Relaxed structures from a DFT study of tmm adsorbed on Ru(10-11)

They can include metastable forms and reference structures, such as a clean host or a free molecule. Learned potentials proposed many of the starting structures, and made any amorphous part.

A slab (C4H6Ru56), relaxed in rev-vdW-DF2 with the first 28 atoms held:
66
Lattice="9.7555 0 0 -4.8777 9.4871 0 0 0 22.5" pbc="T T F"
Ru 3.493 0 6
Ru 8.371 1.355 6
Ru 3.493 2.711 6
Ru -1.385 4.066 6
Ru 3.493 5.421 6
Ru -1.385 6.777 6
Ru 3.493 8.132 6
Ru 0.866 0 6.343
Ru 5.743 1.355 6.343
Ru 0.866 2.711 6.343
Ru 5.744 4.066 6.343
Ru 0.866 5.421 6.343
Ru 5.744 6.777 6.343
Ru 0.866 8.132 6.343
Ru 7.241 0 8.058
Ru 2.363 1.355 8.058
Ru 7.241 2.711 8.058
Ru 2.363 4.066 8.058
Ru -2.515 5.421 8.058
Ru 2.363 6.777 8.058
Ru -2.515 8.132 8.058
Ru 4.614 0 8.401
Ru -0.264 1.355 8.401
Ru 4.614 2.711 8.401
Ru -0.264 4.066 8.401
Ru 4.614 5.421 8.401
Ru -0.264 6.777 8.401
Ru 4.614 8.132 8.401
Ru 1.22 0.011 10.146
Ru 6.094 6.787 10.149
Ru 6.101 1.359 10.151
Ru 1.235 2.715 10.153
Ru 6.095 4.077 10.158
Ru 1.21 5.424 10.152
Ru 1.226 8.141 10.156
Ru 8.346 0.013 10.496
Ru 3.494 1.353 10.472
Ru 8.354 2.718 10.485
Ru 3.477 4.069 10.488
Ru -1.409 5.422 10.487
Ru 3.467 6.788 10.493
Ru -1.396 8.15 10.492
Ru 0.111 1.368 12.138
Ru 5.028 2.711 12.139
Ru 0.139 4.064 12.143
Ru 5.005 5.452 12.142
Ru 0.136 6.759 12.132
Ru 5.025 8.145 12.142
Ru 0.127 9.441 12.198
Ru 7.271 1.376 12.447
Ru 7.256 4.138 12.418
Ru 2.344 5.417 12.423
Ru -2.538 6.79 12.419
Ru 2.381 8.092 12.437
Ru 2.347 2.741 12.47
Ru -2.565 9.477 12.47
C 3.08 1.311 14.12
C 4.545 1.105 14.19
C 5.471 2.245 14.179
C 0.198 9.263 14.36
H 6.504 1.961 14.51
H 2.743 2.312 14.521
H 2.493 0.553 14.69
H 5.167 3.151 14.724
H -0.491 8.485 14.7
H 1.202 9.187 14.796

A slab (C4H6Ru56), relaxed in rev-vdW-DF2 with the first 28 atoms held:
66
Lattice="9.7555 0 0 -4.8777 9.4871 0 0 0 22.5" pbc="T T F"
Ru 3.493 0 6
Ru 8.371 1.355 6
Ru 3.493 2.711 6
Ru -1.385 4.066 6
Ru 3.493 5.421 6
Ru -1.385 6.777 6
Ru 3.493 8.132 6
Ru 0.866 0 6.343
Ru 5.743 1.355 6.343
Ru 0.866 2.711 6.343
Ru 5.744 4.066 6.343
Ru 0.866 5.421 6.343
Ru 5.744 6.777 6.343
Ru 0.866 8.132 6.343
Ru 7.241 0 8.058
Ru 2.363 1.355 8.058
Ru 7.241 2.711 8.058
Ru 2.363 4.066 8.058
Ru -2.515 5.421 8.058
Ru 2.363 6.777 8.058
Ru -2.515 8.132 8.058
Ru 4.614 0 8.401
Ru -0.264 1.355 8.401
Ru 4.614 2.711 8.401
Ru -0.264 4.066 8.401
Ru 4.614 5.421 8.401
Ru -0.264 6.777 8.401
Ru 4.614 8.132 8.401
Ru 1.225 0.011 10.149
Ru 6.109 1.371 10.148
Ru 6.11 4.066 10.147
Ru 1.224 5.426 10.148
Ru 1.239 2.718 10.171
Ru 6.089 6.78 10.152
Ru 1.214 8.145 10.152
Ru 8.35 0.01 10.481
Ru 3.476 1.359 10.481
Ru -1.392 2.717 10.483
Ru 3.473 4.073 10.483
Ru -1.405 5.426 10.483
Ru 3.464 6.777 10.483
Ru -1.409 8.142 10.484
Ru 5.011 0.017 12.15
Ru 5.014 5.417 12.149
Ru 0.121 6.805 12.136
Ru 4.999 8.115 12.134
Ru 0.103 1.339 12.155
Ru 5.01 2.716 12.156
Ru 0.102 4.095 12.153
Ru 2.365 5.471 12.417
Ru -2.547 6.801 12.42
Ru 2.332 8.121 12.419
Ru -2.512 9.45 12.419
Ru 7.219 1.341 12.478
Ru 2.4 2.716 12.539
Ru 7.22 4.096 12.475
C -0.646 1.46 14.168
C -0.641 3.976 14.168
C 0.084 2.717 14.273
H 8.011 1.559 14.42
H -1.741 3.882 14.418
C 1.527 2.717 14.531
H -0.23 0.6 14.704
H -0.223 4.835 14.705
H 1.902 1.803 15.012
H 1.901 3.628 15.017

A slab (C4H6Ru56), relaxed in rev-vdW-DF2 with the first 28 atoms held:
66
Lattice="9.7555 0 0 -4.8777 9.4871 0 0 0 22.5" pbc="T T F"
Ru 3.493 0 6
Ru 8.371 1.355 6
Ru 3.493 2.711 6
Ru -1.385 4.066 6
Ru 3.493 5.421 6
Ru -1.385 6.777 6
Ru 3.493 8.132 6
Ru 0.866 0 6.343
Ru 5.743 1.355 6.343
Ru 0.866 2.711 6.343
Ru 5.744 4.066 6.343
Ru 0.866 5.421 6.343
Ru 5.744 6.777 6.343
Ru 0.866 8.132 6.343
Ru 7.241 0 8.058
Ru 2.363 1.355 8.058
Ru 7.241 2.711 8.058
Ru 2.363 4.066 8.058
Ru -2.515 5.421 8.058
Ru 2.363 6.777 8.058
Ru -2.515 8.132 8.058
Ru 4.614 0 8.401
Ru -0.264 1.355 8.401
Ru 4.614 2.711 8.401
Ru -0.264 4.066 8.401
Ru 4.614 5.421 8.401
Ru -0.264 6.777 8.401
Ru 4.614 8.132 8.401
Ru 1.225 0.011 10.149
Ru 6.109 1.372 10.148
Ru 6.11 4.066 10.147
Ru 1.224 5.426 10.148
Ru 1.239 2.718 10.173
Ru 6.089 6.78 10.152
Ru 1.213 8.145 10.152
Ru 8.349 0.01 10.481
Ru 3.476 1.359 10.481
Ru -1.393 2.717 10.483
Ru 3.473 4.073 10.483
Ru -1.406 5.426 10.483
Ru 3.463 6.777 10.482
Ru -1.41 8.142 10.484
Ru 5.01 0.018 12.15
Ru 5.013 5.417 12.149
Ru 0.12 6.805 12.136
Ru 4.998 8.115 12.134
Ru 0.102 1.338 12.154
Ru 5.008 2.716 12.157
Ru 0.1 4.095 12.153
Ru 2.364 5.471 12.417
Ru -2.548 6.801 12.42
Ru 2.331 8.121 12.419
Ru -2.513 9.451 12.419
Ru 7.217 1.341 12.479
Ru 2.397 2.715 12.54
Ru 7.219 4.096 12.477
C -0.659 1.46 14.162
C -0.653 3.976 14.163
C 0.071 2.717 14.268
H 7.996 1.56 14.414
H -1.755 3.881 14.413
C 1.513 2.716 14.529
H -0.246 0.6 14.701
H -0.238 4.834 14.703
H 1.886 1.801 15.012
H 1.886 3.627 15.017

A slab (C4H6Ru56), relaxed in rev-vdW-DF2 with the first 28 atoms held:
66
Lattice="9.7555 0 0 -4.8777 9.4871 0 0 0 22.5" pbc="T T F"
Ru 3.493 0 6
Ru 8.371 1.355 6
Ru 3.493 2.711 6
Ru -1.385 4.066 6
Ru 3.493 5.421 6
Ru -1.385 6.777 6
Ru 3.493 8.132 6
Ru 0.866 0 6.343
Ru 5.743 1.355 6.343
Ru 0.866 2.711 6.343
Ru 5.744 4.066 6.343
Ru 0.866 5.421 6.343
Ru 5.744 6.777 6.343
Ru 0.866 8.132 6.343
Ru 7.241 0 8.058
Ru 2.363 1.355 8.058
Ru 7.241 2.711 8.058
Ru 2.363 4.066 8.058
Ru -2.515 5.421 8.058
Ru 2.363 6.777 8.058
Ru -2.515 8.132 8.058
Ru 4.614 0 8.401
Ru -0.264 1.355 8.401
Ru 4.614 2.711 8.401
Ru -0.264 4.066 8.401
Ru 4.614 5.421 8.401
Ru -0.264 6.777 8.401
Ru 4.614 8.132 8.401
Ru 6.103 1.366 10.139
Ru 6.086 6.792 10.096
Ru -3.649 9.486 10.144
Ru 1.216 2.709 10.151
Ru 6.096 4.08 10.151
Ru 1.226 5.43 10.154
Ru 1.231 8.138 10.165
Ru 8.341 0.004 10.492
Ru 3.476 1.357 10.488
Ru 8.347 2.71 10.482
Ru 3.464 4.076 10.487
Ru -1.404 5.451 10.502
Ru 3.487 6.781 10.489
Ru -1.4 8.12 10.497
Ru 5.007 2.739 12.14
Ru 0.132 4.046 12.133
Ru 5.059 5.446 12.134
Ru 5.062 8.124 12.136
Ru 4.983 0.024 12.155
Ru 0.148 1.354 12.151
Ru 0.165 6.799 12.177
Ru 7.235 1.385 12.411
Ru 2.338 2.727 12.423
Ru 7.225 4.043 12.424
Ru 2.392 5.374 12.42
Ru 2.344 0.042 12.493
Ru 2.395 8.159 12.466
Ru -2.516 6.74 12.578
C -0.808 9.124 14.104
C 0.802 7.174 14.224
C -0.563 7.677 14.275
H 1.579 7.959 14.448
H -1.843 9.417 14.458
H 4.76 0.306 14.645
C -1.685 6.802 14.56
H 1.012 6.246 14.768
H -1.423 5.801 14.921
H -2.514 7.263 15.116

A slab (C4H6Ru56), relaxed in rev-vdW-DF2 with the first 28 atoms held:
66
Lattice="9.7555 0 0 -4.8777 9.4871 0 0 0 22.5" pbc="T T F"
Ru 3.493 0 6
Ru 8.371 1.355 6
Ru 3.493 2.711 6
Ru -1.385 4.066 6
Ru 3.493 5.421 6
Ru -1.385 6.777 6
Ru 3.493 8.132 6
Ru 0.866 0 6.343
Ru 5.743 1.355 6.343
Ru 0.866 2.711 6.343
Ru 5.744 4.066 6.343
Ru 0.866 5.421 6.343
Ru 5.744 6.777 6.343
Ru 0.866 8.132 6.343
Ru 7.241 0 8.058
Ru 2.363 1.355 8.058
Ru 7.241 2.711 8.058
Ru 2.363 4.066 8.058
Ru -2.515 5.421 8.058
Ru 2.363 6.777 8.058
Ru -2.515 8.132 8.058
Ru 4.614 0 8.401
Ru -0.264 1.355 8.401
Ru 4.614 2.711 8.401
Ru -0.264 4.066 8.401
Ru 4.614 5.421 8.401
Ru -0.264 6.777 8.401
Ru 4.614 8.132 8.401
Ru 6.101 1.369 10.147
Ru 6.105 4.074 10.143
Ru 6.1 6.78 10.145
Ru 1.22 0.008 10.151
Ru 1.223 2.721 10.161
Ru 1.221 5.426 10.16
Ru 1.22 8.14 10.151
Ru 8.349 0.002 10.481
Ru 3.472 1.367 10.491
Ru -1.37 2.731 10.499
Ru 3.452 4.071 10.499
Ru -1.371 5.415 10.499
Ru 3.468 6.774 10.494
Ru -1.404 8.144 10.482
Ru 5.005 0.018 12.148
Ru 0.12 1.328 12.138
Ru 5.02 2.714 12.143
Ru 5.019 5.429 12.142
Ru 0.12 6.818 12.141
Ru 5.009 8.126 12.145
Ru 0.096 4.074 12.219
Ru 7.22 1.362 12.422
Ru 7.196 4.075 12.414
Ru -2.537 6.784 12.42
Ru 2.34 8.168 12.42
Ru -2.537 9.466 12.422
Ru 2.415 2.673 12.493
Ru 2.414 5.47 12.492
C 0.012 4.098 14.383
C 1.457 4.087 14.538
C 2.158 2.824 14.621
C 2.175 5.34 14.622
H -0.498 3.191 14.728
H -0.482 5.017 14.72
H 1.565 1.978 14.985
H 3.169 2.864 15.043
H 3.186 5.286 15.042
H 1.594 6.194 14.987
